Orthorhombic TiNb3Pd8 from first principles

TiNb3Pd8 was derived from NbPt2 (I4/mmm; itself a constructed crystal) by replacing Pt by Pd, then replacing 25% of the Nb by Ti in an ordered pattern.

Structure relaxed by r2SCAN in a DFT program. Relaxed separately: PBEsol and the machine-learned potential PET-MAD-S 1.6.

Computing times, on virtual CPUs of a shared AMD EPYC server
Method | k-points | One run
r2SCAN | 7×7×7 | 1.8 min on 1 CPU
PBEsol | 7×7×7 | 84 s on 1 CPU
r2SCAN+SOC | 7×7×7 | 97 s on 8 CPUs
PET-MAD-S 1.6 | n/a | under 1 s on 1 CPU
One run is the wall time to compute the 12-atom cell from scratch, at fixed geometry with those k-points, plus any analysis of its bands, orbitals and charges, which differs between methods.

The density of states is a broadened average over interpolated bands, and can be 20% or more from the value at the Fermi level itself.

The crystal is orthorhombic (Immm). Its primitive cell in fractional coordinates:
a, b, c = 4.733, 6.767, 6.767 Å; α, β, γ = 102.85°, 110.47°, 69.53°
Ti 0 0 0
Nb 0.2528 0.2472 0.7528
Nb 0.5 0.5 0.5
Nb 0.7472 0.7528 0.2472
Pd 0.5 0.1617 0.1617
Pd 0.7502 0.4118 0.9122
Pd 0 0.6623 0.6623
Pd 0.2498 0.9122 0.4118
Pd 0.2498 0.5882 0.0878
Pd 0.5 0.8383 0.8383
Pd 0.7502 0.0878 0.5882
Pd 0 0.3377 0.3377

Method | Formation energy (eV/atom) | Volume per atom (Å³) | Bulk modulus (GPa) | Density of states within 0.4 eV of E_F (states/eV per atom)
r2SCAN | −0.471 | 15.75 | n/a | 0.53
PBEsol | −0.466 | 15.43 | 210 | 0.61
PET-MAD-S 1.6 | −0.473 | 15.77 | n/a | n/a

It has no band gap in r2SCAN.

At 0 K, r2SCAN finds it unstable, with imaginary vibration at the zone centre (down to 27i cm⁻¹).